Relaxed surfaces of V6O11F (Amm2)

Miller indices refer to the conventional cell with roughly a = 9.0 Å, b = 6.4 Å, c = 6.6 Å. A slab's termination, or an adsorbate's site, needn't be the most stable one. Unless it was free, the lattice is the bulk crystal's, which may come from another functional.

A (001) slab (3 F, 33 O and 18 V atoms, net moment 21 μB), relaxed in RPBE with the first 18 atoms held:
54
Lattice="6.4668 0 0 0 8.6975 0 0 0 23.9286" pbc="T T F"
O 3.233 2.876 10.628
O 3.233 5.821 10.628
F 3.233 0 10.679
V 0 0 11.716
V 3.233 4.349 11.924
O 1.282 1.411 11.952
O 5.185 1.411 11.952
O 1.301 4.349 11.974
O 5.166 4.349 11.974
O 1.282 7.287 11.952
O 5.185 7.287 11.952
V 3.233 1.595 12.066
V 0 2.926 12.081
V 0 5.772 12.081
V 3.233 7.103 12.066
O 3.233 0 13.246
O 3.233 2.867 13.301
O 3.233 5.831 13.301
O 0 2.937 7.27
O 0 5.761 7.27
F 0 0 7.355
V 0 4.349 8.245
O 1.982 1.475 8.469
O 4.485 1.475 8.469
O 1.994 4.349 8.478
O 4.473 4.349 8.478
O 1.982 7.223 8.469
O 4.485 7.223 8.469
V 0 1.589 8.637
V 0 7.109 8.637
V 3.233 0 8.674
V 3.233 2.89 8.835
V 3.233 5.807 8.835
O 0 0 9.884
O 0 2.834 9.856
O 0 5.864 9.856
F 0 0 13.984
O 0 2.879 14.026
O 0 5.818 14.026
V 3.233 0 15.028
V 3.233 2.888 15.133
V 3.233 5.81 15.133
V 0 4.349 15.252
O 1.995 1.431 15.429
O 4.472 1.431 15.429
O 1.98 4.349 15.439
O 4.487 4.349 15.439
O 1.995 7.267 15.429
O 4.472 7.267 15.429
V 0 1.538 15.587
V 0 7.16 15.587
O 0 0 16.523
O 0 2.823 16.646
O 0 5.875 16.646

A (001) slab (3 F, 33 O and 18 V atoms, net moment 21 μB), relaxed in RPBE with the first 33 atoms held:
54
Lattice="6.4668 0 0 0 8.6975 0 0 0 23.9286" pbc="T T F"
O 0 2.937 6.02
O 0 5.761 6.02
F 0 0 6.105
V 0 4.349 6.995
O 1.982 1.475 7.219
O 4.485 1.475 7.219
O 1.994 4.349 7.228
O 4.473 4.349 7.228
O 1.982 7.223 7.219
O 4.485 7.223 7.219
V 3.233 0 7.424
V 0 1.589 7.387
V 0 7.109 7.387
V 3.233 2.89 7.585
V 3.233 5.807 7.585
O 0 0 8.634
O 0 2.834 8.606
O 0 5.864 8.606
F 3.233 0 9.429
O 3.233 2.876 9.378
O 3.233 5.821 9.378
V 0 0 10.466
O 1.282 1.411 10.702
O 5.185 1.411 10.702
O 1.301 4.349 10.724
V 3.233 4.349 10.674
O 5.166 4.349 10.724
O 1.282 7.287 10.702
O 5.185 7.287 10.702
V 3.233 1.595 10.816
V 0 2.926 10.831
V 0 5.772 10.831
V 3.233 7.103 10.816
O 3.233 0 12.047
O 3.233 2.937 12.112
O 3.233 5.76 12.112
F 0 0 12.756
O 0 2.888 12.794
O 0 5.81 12.794
V 3.233 0 13.81
V 3.233 2.896 13.907
V 3.233 5.801 13.907
V 0 4.349 14.018
O 2 1.438 14.211
O 4.467 1.438 14.211
O 2 7.259 14.211
O 4.467 7.259 14.211
O 1.982 4.349 14.26
O 4.485 4.349 14.26
V 0 1.538 14.359
V 0 7.159 14.359
O 0 0 15.292
O 0 2.816 15.421
O 0 5.881 15.421

A (001) slab (3 F, 33 O and 18 V atoms, net moment 21 μB), relaxed in RPBE with the first 33 atoms held:
54
Lattice="6.4668 0 0 0 8.6975 0 0 0 23.9286" pbc="T T F"
O 0 2.823 6.032
O 0 5.875 6.032
O 0 0 6.156
V 0 1.538 7.092
V 0 7.16 7.092
O 1.995 1.431 7.25
O 4.472 1.431 7.25
O 1.98 4.349 7.24
O 4.487 4.349 7.24
O 1.995 7.267 7.25
O 4.472 7.267 7.25
V 0 4.349 7.427
V 3.233 2.888 7.545
V 3.233 5.81 7.545
V 3.233 0 7.65
F 0 0 8.694
O 0 2.879 8.653
O 0 5.818 8.653
O 3.233 0 9.433
O 3.233 2.867 9.378
O 3.233 5.831 9.378
V 3.233 1.595 10.612
V 0 2.926 10.597
V 0 5.772 10.597
V 3.233 7.103 10.612
O 1.282 1.411 10.727
O 5.185 1.411 10.727
O 1.301 4.349 10.705
O 5.166 4.349 10.705
O 1.282 7.287 10.727
O 5.185 7.287 10.727
V 3.233 4.349 10.755
V 0 0 10.963
F 3.233 0 12.095
O 3.233 2.895 12.079
O 3.233 5.802 12.079
O 0 0 12.802
O 0 2.833 12.837
O 0 5.864 12.837
V 3.233 2.891 13.864
V 3.233 5.806 13.864
V 3.233 0 14.059
V 0 1.588 14.055
V 0 7.109 14.055
O 1.981 1.479 14.242
O 4.486 1.479 14.242
O 1.996 4.349 14.228
O 4.47 4.349 14.228
O 1.981 7.219 14.242
O 4.486 7.219 14.242
V 0 4.349 14.453
F 0 0 15.336
O 0 2.937 15.426
O 0 5.76 15.426

A (001) slab with N added as an adsorbate (3 F, 1 N, 33 O and 18 V atoms, net moment 18 μB), relaxed in RPBE with the first 33 atoms held:
55
Lattice="6.4668 0 0 0 8.6975 0 0 0 23.9286" pbc="T T F"
O 0 2.823 6.032
O 0 5.875 6.032
O 0 0 6.156
V 0 1.538 7.092
V 0 7.16 7.092
O 1.995 1.431 7.25
O 4.472 1.431 7.25
O 1.98 4.349 7.24
O 4.487 4.349 7.24
O 1.995 7.267 7.25
O 4.472 7.267 7.25
V 0 4.349 7.427
V 3.233 2.888 7.545
V 3.233 5.81 7.545
V 3.233 0 7.65
F 0 0 8.694
O 0 2.879 8.653
O 0 5.818 8.653
O 3.233 0 9.433
O 3.233 2.867 9.378
O 3.233 5.831 9.378
V 3.233 1.595 10.612
V 0 2.926 10.597
V 0 5.772 10.597
V 3.233 7.103 10.612
O 1.282 1.411 10.727
O 5.185 1.411 10.727
O 1.301 4.349 10.705
O 5.166 4.349 10.705
O 1.282 7.287 10.727
O 5.185 7.287 10.727
V 3.233 4.349 10.755
V 0 0 10.963
F 3.233 8.691 11.915
O 3.233 2.876 12.079
O 3.233 5.787 12.08
O 0 0.006 12.78
O 0 5.938 12.755
O 0 2.877 12.908
V 3.233 2.821 13.861
V 3.233 5.764 13.869
V 0 1.469 14.034
V 0 6.976 14.097
O 1.994 4.28 14.221
O 4.473 4.28 14.221
O 1.968 1.474 14.252
O 4.499 1.474 14.252
O 1.986 7.092 14.26
O 4.481 7.092 14.26
V 0 4.146 14.479
V 3.233 8.643 14.761
F 0 8.578 15.281
O 0 5.67 15.364
O 0 2.864 15.528
N 3.233 8.653 16.315

A (001) slab (3 F, 33 O and 18 V atoms, net moment 21 μB), relaxed in RPBE with the first 33 atoms held:
54
Lattice="6.4668 0 0 0 8.6975 0 0 0 23.9286" pbc="T T F"
O 0 2.823 6.032
O 0 5.875 6.032
O 0 0 6.156
V 0 1.538 7.092
V 0 7.16 7.092
O 1.995 1.431 7.25
O 4.472 1.431 7.25
O 1.98 4.349 7.24
O 4.487 4.349 7.24
O 1.995 7.267 7.25
O 4.472 7.267 7.25
V 0 4.349 7.427
V 3.233 2.888 7.545
V 3.233 5.81 7.545
V 3.233 0 7.65
F 0 0 8.694
O 0 2.879 8.653
O 0 5.818 8.653
O 3.233 0 9.433
O 3.233 2.867 9.378
O 3.233 5.831 9.378
V 3.233 1.595 10.612
V 0 2.926 10.597
V 0 5.772 10.597
V 3.233 7.103 10.612
O 1.282 1.411 10.727
O 5.185 1.411 10.727
O 1.301 4.349 10.705
O 5.166 4.349 10.705
O 1.282 7.287 10.727
O 5.185 7.287 10.727
V 3.233 4.349 10.755
V 0 0 10.963
O 3.233 2.882 12.084
O 3.233 5.781 12.083
F 3.233 8.681 12.098
O 0 5.936 12.742
O 0 0.002 12.791
O 0 2.898 12.92
V 3.233 2.847 13.864
V 3.233 5.754 13.871
V 0 1.469 14.061
V 0 6.986 14.08
V 3.233 8.64 14.06
O 2 4.28 14.249
O 4.467 4.28 14.249
O 1.983 7.157 14.247
O 4.484 7.157 14.247
O 1.979 1.422 14.253
O 4.488 1.422 14.253
V 0 4.136 14.465
O 0 5.686 15.346
F 0 8.579 15.328
O 0 2.857 15.54

A (010) slab (4 F, 44 O and 24 V atoms, net moment 28 μB), relaxed in r2SCAN:
72
Lattice="6.5354 0 0 0 8.5934 0 0 0 26.6918" pbc="T T F"
O 6.291 4.312 7.223
O 6.357 1.42 7.261
O 6.349 7.197 7.266
O 4.26 2.865 8.344
V 6.284 2.851 8.296
O 4.263 5.725 8.348
V 6.286 5.684 8.287
O 1.904 8.59 8.279
V 6.532 8.575 8.306
O 1.8 2.883 8.394
O 1.798 5.708 8.393
F 4.321 8.592 8.363
V 2.997 1.518 8.758
V 3.055 4.295 8.778
V 3 7.072 8.756
O 6.344 1.4 9.72
O 6.302 4.288 9.694
O 6.359 7.183 9.727
O 3.037 1.408 10.474
O 3.061 4.293 10.495
O 3.035 7.175 10.474
V 6.219 1.555 11.563
V 6.358 4.295 11.562
V 6.227 7.031 11.55
O 1.098 2.846 11.692
O 4.983 2.834 11.674
O 1.099 5.736 11.694
O 4.986 5.751 11.672
F 1.105 8.588 11.68
O 5.067 8.585 11.678
V 2.983 2.846 11.896
V 2.992 5.745 11.895
V 3.222 8.585 11.896
O 3.085 1.392 13.115
O 3.027 4.296 13.09
O 3.084 7.188 13.122
O 6.351 1.395 13.538
O 6.353 7.193 13.537
O 6.295 4.294 13.565
V 6.254 2.845 14.758
V 6.257 5.744 14.763
V 6.49 8.586 14.76
O 1.799 -0.001 14.978
O 1.718 2.836 14.983
O 4.366 2.851 14.959
O 4.366 5.74 14.966
O 1.715 5.753 14.983
F 4.373 8.589 14.976
V 2.957 1.556 15.101
V 3.09 4.297 15.095
V 2.954 7.033 15.097
O 6.301 1.41 16.18
O 6.328 4.294 16.161
O 6.304 7.177 16.184
O 3.091 1.402 16.926
O 3.076 7.185 16.939
O 3.034 4.297 16.962
V 6.267 1.513 17.897
V 6.322 4.291 17.878
V 6.264 7.067 17.901
V 3.263 0.012 18.35
O 0.994 2.86 18.306
O 5.066 2.876 18.261
O 0.991 5.72 18.313
O 5.066 5.702 18.263
F 1.052 8.587 18.293
V 3.017 2.902 18.366
V 3.017 5.736 18.363
O 5.171 8.59 18.376
O 3.08 1.389 19.389
O 3.023 4.271 19.433
O 3.089 7.166 19.396

A (311) slab (5 F, 55 O and 30 V atoms, net moment 35 μB), relaxed in r2SCAN with the first 30 atoms held:
90
Lattice="4.5618 0 0 0.3587 16.1558 0 0 0 25.7984" pbc="T T F"
O 3.623 2.229 11.201
O 3.244 4.931 11.23
O 3.77 7.635 11.242
F 3.346 10.286 11.214
O 3.89 12.972 11.165
O 3.483 15.67 11.179
O 1.098 11.433 12.131
O 0.863 0.663 12.185
O 1.356 3.378 12.214
O 0.979 6.096 12.208
O 1.529 8.788 12.155
O 1.595 14.11 12.152
V 2.232 4.77 12.827
V 0.232 7.718 12.827
V 4.465 2.144 12.911
V 2.575 15.699 12.888
V 4.704 12.945 12.961
V 2.352 10.3 13.057
F 3.226 6.424 13.64
O 3.77 9.11 13.59
O 3.364 11.808 13.605
O 3.862 14.523 13.626
O 3.124 1.07 13.656
O 3.651 3.773 13.667
O 0.859 2.234 14.634
O 1.41 4.926 14.581
O 0.979 7.571 14.557
O 1.476 10.248 14.578
O 1.102 12.957 14.61
O 1.595 15.672 14.639
O 1.395 0.386 7.324
O 1.373 5.833 7.349
O 1.139 8.53 7.349
O 1.478 11.222 7.337
O 1.047 3.138 7.366
O 1.175 13.94 7.376
V 2.215 7.036 8.144
V 2.349 12.39 8.083
V 0.7 15.398 8.083
V 2.176 1.81 8.222
V 0.168 4.382 8.171
V 0.225 9.702 8.161
O 3.639 0.623 8.634
O 3.292 3.328 8.712
O 3.676 6.02 8.668
O 3.364 8.695 8.681
O 3.818 11.42 8.679
F 3.461 14.105 8.738
O 1.448 7.164 9.742
O 1.077 9.876 9.738
O 1.605 12.611 9.724
O 1.277 15.309 9.719
O 1.359 1.815 9.751
O 0.969 4.506 9.754
V 2.424 8.664 10.419
V 0.272 11.529 10.433
V 4.438 0.671 10.518
V 2.364 3.397 10.473
V 4.546 6.037 10.504
V 2.545 14.119 10.647
V 2.086 0.974 15.25
V 0.163 3.845 15.292
V 2.405 11.825 15.321
V 4.823 14.492 15.289
V 4.677 9.115 15.365
V 2.135 6.475 15.479
O 3.606 5.299 16.049
F 3.17 2.585 16.053
O 3.24 8.016 16.063
O 3.773 10.703 16.051
O 3.366 13.402 16.056
O 3.91 16.099 16.061
O 1.284 1.083 17.067
O 0.939 3.78 17.069
O 1.333 6.433 17.085
O 1.467 11.862 17.103
O 1.033 9.156 17.153
O 1.117 14.567 17.216
V 4.431 0.087 17.557
V 4.563 10.813 17.649
V 2.551 13.357 17.595
V 4.279 5.343 17.666
V 2.529 8.17 17.676
V 2.319 2.705 17.809
O 3.61 6.733 18.418
O 3.335 9.421 18.45
O 3.598 1.235 18.476
O 3.349 4.087 18.491
O 3.718 12.092 18.457
F 3.423 14.807 18.483

A (001) slab (4 F, 44 O and 24 V atoms, net moment 28 μB), relaxed in r2SCAN with the first 30 atoms held:
72
Lattice="6.3663 0 0 0 8.5934 0 0 0 26.9984" pbc="T T F"
V 0 0 11.652
O 1.269 1.387 11.845
O 5.098 1.387 11.845
V 3.183 4.297 11.815
O 1.269 7.207 11.845
O 5.098 7.207 11.845
V 0 2.894 11.945
O 1.291 4.297 11.862
O 5.075 4.297 11.862
V 0 5.7 11.945
V 3.183 1.568 11.96
V 3.183 7.025 11.96
O 3.183 0 13.108
O 3.183 2.828 13.183
O 3.183 5.765 13.183
F 0 0 13.841
O 0 2.834 13.815
O 0 5.759 13.815
V 3.183 0 14.919
O 1.914 1.387 15.113
O 4.452 1.387 15.113
V 0 4.297 15.083
O 1.892 4.297 15.13
O 4.474 4.297 15.13
O 1.914 7.207 15.113
O 4.452 7.207 15.113
V 0 1.568 15.228
V 3.183 2.894 15.212
V 3.183 5.7 15.212
V 0 7.025 15.228
O 0 2.913 7.268
O 0 5.68 7.268
F 0 0 7.354
V 0 4.297 8.227
O 1.936 1.461 8.393
O 4.43 1.461 8.393
O 1.954 4.297 8.438
O 4.412 4.297 8.438
O 1.936 7.132 8.393
O 4.43 7.132 8.393
V 3.183 0 8.551
V 0 1.554 8.61
V 0 7.04 8.61
V 3.183 2.849 8.761
V 3.183 5.744 8.761
O 0 0 9.835
O 0 2.805 9.817
O 0 5.788 9.817
F 3.183 0 10.513
O 3.183 2.836 10.507
O 3.183 5.758 10.507
O 0 0 16.441
O 0 2.909 16.524
O 0 5.685 16.524
F 3.183 0 17.094
O 3.183 2.836 17.173
O 3.183 5.757 17.173
V 0 0 18.173
V 0 2.864 18.272
V 0 5.729 18.272
V 3.183 4.297 18.391
O 1.215 1.426 18.561
O 5.152 1.426 18.561
O 1.215 7.167 18.561
O 5.152 7.167 18.561
V 3.183 1.531 18.689
O 1.232 4.297 18.654
O 5.135 4.297 18.654
V 3.183 7.063 18.689
O 3.183 0 19.591
O 3.183 2.775 19.756
O 3.183 5.818 19.756

A (102) slab (4 F, 44 O and 24 V atoms, net moment 28 μB), relaxed in r2SCAN with the first 27 atoms held:
72
Lattice="6.3663 0 0 -3.1832 9.1937 0 0 0 27.2279" pbc="T T F"
O 0 6.933 11.374
O 0 0.64 11.72
V 3.183 3.759 11.661
V 0 5.116 12.039
O 1.892 5.099 12.083
O 4.474 5.099 12.083
F 3.183 0.38 12.405
V 3.183 6.381 12.658
O 0 3.257 12.795
V 0 7.615 13.144
O -1.914 7.825 13.101
O 1.914 7.825 13.101
O 3.183 3.038 13.389
V 3.183 9.19 13.413
O 0 6.002 13.839
O 1.269 1.224 14.087
O 5.098 1.224 14.087
V 3.183 1.353 14.259
O 3.183 5.772 14.428
V 0 2.597 14.715
O 0 8.673 14.775
O -1.291 3.938 15.137
O 1.291 3.938 15.137
V 3.183 3.954 15.093
F 3.183 8.412 15.459
V 0 5.22 15.713
O 3.183 2.096 15.85
O 3.184 5.576 7.311
O -1.323 3.951 7.857
O 1.325 3.951 7.858
V 3.185 3.867 8.2
O 3.184 8.159 8.255
O 3.184 2.058 8.575
V 0.001 4.783 8.596
V 3.184 6.548 8.679
O -1.218 6.395 8.901
O 1.22 6.394 8.902
F 0.002 1.554 9.396
O 3.185 4.583 9.708
V 0.001 7.574 9.749
O -1.22 9.031 9.878
O 1.222 9.031 9.877
V 3.185 8.899 10.031
V 3.185 1.312 10.109
O 0 4.229 10.266
O 3.184 7.283 10.668
O 4.453 2.447 10.976
O 1.916 2.45 10.975
V 0 2.482 11.174
V 3.171 6.566 16.154
O 1.239 6.655 16.241
O -1.25 6.668 16.257
V -0.005 8.053 16.408
O -0.006 1.851 16.524
O 3.214 4.795 16.9
O 1.942 0.01 17.292
O 4.419 0.021 17.28
V -0.007 0.173 17.467
V 3.175 1.443 17.521
O 0.007 4.568 17.584
O 3.108 7.491 17.915
V 0.043 2.715 18.233
O 1.96 2.674 18.31
O 4.439 2.635 18.411
V 3.288 4.065 18.51
O 0.019 0.857 18.983
V -0.001 5.171 19.318
O -1.922 5.55 19.351
V 2.864 6.612 19.438
O 2.016 4.975 19.493
F 0.753 6.962 19.741
O -0.104 3.697 20.043

A (211) slab (4 F, 44 O and 24 V atoms, net moment 28 μB), relaxed in r2SCAN with the first 28 atoms held:
72
Lattice="4.5618 0 0 0.2391 12.5312 0 0 0 27.4436" pbc="T T F"
O 0.979 4.923 11.516
V 2.352 9.211 11.535
V 0.232 6.633 11.809
O 3.364 10.797 11.78
O 1.356 2.256 12.047
O 3.77 8.147 12.288
V 2.232 3.741 12.379
O 1.102 12.119 12.544
F 3.226 5.522 12.857
V 4.465 1.181 12.971
O 1.476 9.455 13.037
O 3.651 2.926 13.397
O 0.979 6.824 13.535
V 2.455 11.156 13.451
O 3.124 0.272 13.909
O 1.41 4.234 14.07
V 4.584 8.469 14.056
O 3.742 10.146 14.403
O 0.859 1.603 14.643
V 2.232 5.892 14.662
V 0.113 3.314 14.937
O 3.244 7.478 14.908
O 1.476 11.469 15.175
O 3.651 4.828 15.415
V 2.113 0.422 15.507
O 0.982 8.8 15.672
F 3.106 2.202 15.984
V 4.584 10.393 16.098
O 1.149 1.199 7.271
O 4.176 3.832 7.669
O 1.532 10.923 7.758
V 0.125 2.326 8.115
O 1.076 8.353 8.355
V 2.354 12.417 8.369
O 3.283 1.486 8.746
V 0.496 9.915 8.76
O 1.446 5.697 8.922
O 3.805 11.403 9.024
V 2.244 7.087 9.295
O 0.996 2.941 9.511
F 3.346 8.858 9.633
V 4.602 4.617 9.827
O 1.309 0.308 9.906
O 3.745 6.308 10.13
V 2.368 1.951 10.427
O 1.124 10.173 10.399
O 3.245 3.621 10.72
O 1.516 7.562 10.905
V 4.687 11.806 10.889
O 3.6 0.95 11.327
O 1.338 6.135 16.246
V 2.301 7.81 16.521
O 3.759 12.112 16.517
O 0.856 3.472 16.732
O 3.248 9.444 17.043
V 4.535 5.104 17.11
O 1.278 0.881 17.23
O 3.623 6.836 17.552
V 2.227 2.471 17.848
V 4.43 0.001 17.984
O 1.062 10.877 17.969
O 3.077 4.246 18.13
O 1.391 8.251 18.262
O 3.527 1.457 18.496
V 2.447 9.875 18.65
V 4.561 7.444 18.933
O 0.709 5.692 19.064
F 3.447 11.439 19.203
O 1.367 2.9 19.465
V 1.998 4.519 19.538
O 3.577 8.594 19.716
O 2.761 4.934 20.867

A (111) slab (3 F, 33 O and 18 V atoms, net moment 21 μB), relaxed in r2SCAN with the first 18 atoms held:
54
Lattice="4.5618 0 0 0.1196 9.7284 0 0 0 25.6145" pbc="T T F"
O 3.124 3.93 11.308
O 3.651 8.863 11.341
V 4.465 7.073 11.498
O 1.29 0.589 11.558
V 2.113 2.35 11.585
O 0.863 5.427 11.607
O 3.531 1.584 12.641
O 3.124 6.514 12.679
V 4.674 9.725 12.674
V 2.216 4.807 12.775
O 1.237 3.063 12.93
O 0.859 8.011 12.946
O 3.503 4.157 14.001
F 3.106 9.009 14.023
V 2.113 7.17 14.143
O 0.74 0.732 14.246
V 4.345 2.457 14.211
O 1.237 5.657 14.306
O 4.08 0.967 7.049
O 2.805 5.811 7.089
O 1.299 3.051 7.217
O 1.073 8.011 7.264
V 2.249 4.427 7.832
V 0.13 9.266 7.827
V 0.299 2.22 8.433
O 3.623 3.685 8.641
O 3.295 8.607 8.643
V 2.263 6.982 8.708
O 0.989 0.501 8.941
O 1.238 5.319 8.931
O 3.552 6.279 9.928
F 3.136 1.396 9.986
O 0.912 2.93 10.092
V 4.442 4.629 10.234
O 1.291 7.805 10.169
V 2.307 9.338 10.208
O 3.039 1.812 15.417
V 1.994 0.22 15.483
V 4.434 4.907 15.458
O 3.503 6.646 15.513
O 1.305 8.159 15.619
O 0.79 3.28 15.701
O 3.494 9.174 16.569
V 4.59 7.585 16.725
V 2.085 2.523 16.901
O 3.102 4.276 16.86
O 1.044 0.921 17.011
O 0.812 5.849 17.101
V 4.215 0.26 17.874
V 2.017 4.986 18.013
O 3.223 1.525 18.355
O 1.325 3.571 18.494
O 0.222 8.376 18.451
F 2.832 5.977 19.184

A (122) slab (5 F, 55 O and 30 V atoms, net moment 35 μB), relaxed in r2SCAN with the first 35 atoms held:
90
Lattice="4.5618 0 0 0.1196 17.7815 0 0 0 26.2503" pbc="T T F"
V 4.465 14.93 11.161
O 3.531 1.537 11.313
O 1.237 3.043 11.26
V 2.113 7.318 11.511
O 0.863 13.352 11.639
V 4.555 -0.002 11.705
O 3.124 11.826 11.688
O 1.237 5.881 12.013
O 3.503 4.351 12.055
V 2.113 10.35 12.316
O 3.124 14.653 12.438
O 0.859 16.172 12.359
V 4.345 2.743 12.645
O 1.29 8.628 12.688
O 3.531 7.162 12.806
V 2.216 13.013 12.918
O 0.74 1.071 13.07
F 3.106 17.388 13.182
V 4.345 5.455 13.365
O 3.531 9.843 13.517
O 1.237 11.349 13.464
V 2.113 15.624 13.715
O 0.743 3.876 13.843
O 3.005 2.351 13.892
V 4.555 8.304 13.909
O 1.237 14.187 14.217
O 3.503 12.657 14.259
V 1.993 0.874 14.52
O 3.005 5.177 14.642
O 0.74 6.696 14.563
V 4.345 11.049 14.849
O 1.29 16.934 14.892
O 3.531 15.468 15.01
V 2.097 3.537 15.122
O 0.74 9.377 15.274
O 2.665 12.835 7.213
O 4.043 5.403 7.598
O 2.806 15.793 7.878
O 1.199 10.109 7.961
O 3.754 8.144 8.231
V 2.175 11.513 8.218
O 0.979 2.644 8.365
V 4.558 3.969 8.565
V 2.345 14.21 8.583
F 2.915 0.69 8.675
V 4.254 6.701 8.897
O 1.222 12.651 9.126
O 3.549 11.011 9.154
V 0.179 9.438 9.406
V 2.347 16.773 9.352
O 3.166 3.53 9.514
O 0.867 5.127 9.525
O 1.262 15.313 9.705
O 3.577 13.826 9.799
O 0.898 7.798 9.962
V 2.155 1.955 10.051
O 3.111 6.313 10.173
O 1.175 0.288 10.323
V 4.475 12.206 10.519
O 3.595 16.607 10.557
V 2.185 4.659 10.839
O 0.9 10.587 10.807
F 3.132 9.051 10.901
F 3.011 7.901 15.456
V 4.384 13.784 15.462
O 1.081 1.927 15.743
O 3.337 0.469 15.813
V 1.975 6.188 15.818
O 0.765 12.206 16.08
V 4.542 16.737 16.071
O 3.069 10.642 16.229
O 1.087 4.654 16.471
O 3.332 3.154 16.638
V 1.946 9.176 16.797
O 3.052 13.472 16.932
O 0.733 15.038 16.866
V 4.439 1.566 16.995
O 3.347 5.833 17.104
O 1.095 7.431 17.105
V 1.996 11.792 17.272
O 0.423 17.731 17.582
V 4.454 4.231 17.725
V 1.95 14.392 17.931
V 4.248 6.976 18.049
O 1.247 10.18 17.977
O 3.275 8.318 18.239
O 0.384 2.686 18.391
O 1.355 13.046 18.722
F 2.799 15.591 18.859
O 0.138 5.562 19.04

A (100) slab (2 F, 22 O and 12 V atoms, net moment 14 μB), relaxed in r2SCAN with the first 18 atoms held:
36
Lattice="4.5618 0 0 -0.1196 4.5603 0 0 0 30.36" pbc="T T F"
O 1.059 0.771 11.577
V 2.346 2.159 11.577
O 3.699 3.482 11.577
O 3.325 1.205 13.045
O 1.437 3.044 13.039
V 0.097 4.349 12.98
V 2.449 2.058 14.305
O 1.031 0.767 14.487
O 3.703 3.51 14.487
O 3.271 1.257 15.873
F 1.455 3.026 15.873
V -0.113 4.553 15.873
O 1.031 0.767 17.26
O 3.703 3.51 17.26
V 2.449 2.058 17.442
O 3.325 1.205 18.702
O 1.437 3.044 18.708
V 0.097 4.349 18.767
F 0.566 3.893 6.029
O 3.206 1.321 7.182
V 4.425 0.133 7.346
O 1.014 0.792 8.575
O 3.677 3.526 8.575
V 2.508 2 8.826
O 1.448 3.033 10.048
O 3.338 1.192 10.112
V 0.119 4.328 10.198
O 1.039 0.744 20.138
V 2.361 2.144 20.105
O 3.726 3.502 20.138
O 3.338 1.193 21.556
O 1.418 3.063 21.555
V 0.034 4.411 21.804
V 2.382 2.124 22.711
O 1.137 0.859 23.026
O 3.614 3.401 23.026

A (011) slab (3 F, 33 O and 18 V atoms, net moment 21 μB), relaxed in r2SCAN with the first 24 atoms held:
54
Lattice="4.5618 0 0 0 8.5934 0 0 0 27.8028" pbc="T T F"
O 0.74 1.387 11.374
O 0.743 4.297 11.402
O 0.74 7.207 11.374
O 3.005 2.834 11.84
O 3.005 5.759 11.84
F 2.987 0 11.858
V 2.097 4.297 12.725
V 1.993 1.568 12.826
V 1.993 7.025 12.826
O 1.171 0 13.627
O 1.117 2.828 13.679
O 1.117 5.765 13.679
O 3.411 1.387 14.117
O 3.383 4.297 14.113
O 3.411 7.207 14.117
V 4.435 0 14.891
V 4.225 2.894 15.095
V 4.225 5.7 15.095
O 0.62 1.387 15.935
O 0.62 7.207 15.935
O 0.624 4.297 15.963
F 2.867 0 16.418
O 2.885 2.834 16.401
O 2.885 5.759 16.401
F 2.661 0 7.189
O 2.611 2.916 7.228
O 2.611 5.678 7.228
V 2.24 4.297 8.228
V 2.117 1.505 8.38
V 2.117 7.088 8.38
O 1.006 0 8.907
O 1.058 2.896 9.03
O 1.058 5.698 9.03
O 3.411 4.297 9.528
O 3.366 1.424 9.555
O 3.366 7.17 9.555
V 4.482 0 10.432
V 4.378 2.884 10.542
V 4.378 5.71 10.542
V 1.9 1.53 17.327
V 1.989 4.297 17.301
V 1.9 7.064 17.327
O 0.967 0 18.254
O 0.944 2.863 18.26
O 0.944 5.73 18.26
O 3.183 1.44 18.729
O 3.183 7.153 18.729
O 3.168 4.297 18.851
V 4.223 0 19.383
V 4.337 2.861 19.584
V 4.337 5.732 19.584
O 0.309 4.297 20.521
O 0.098 1.487 20.563
O 0.098 7.107 20.563
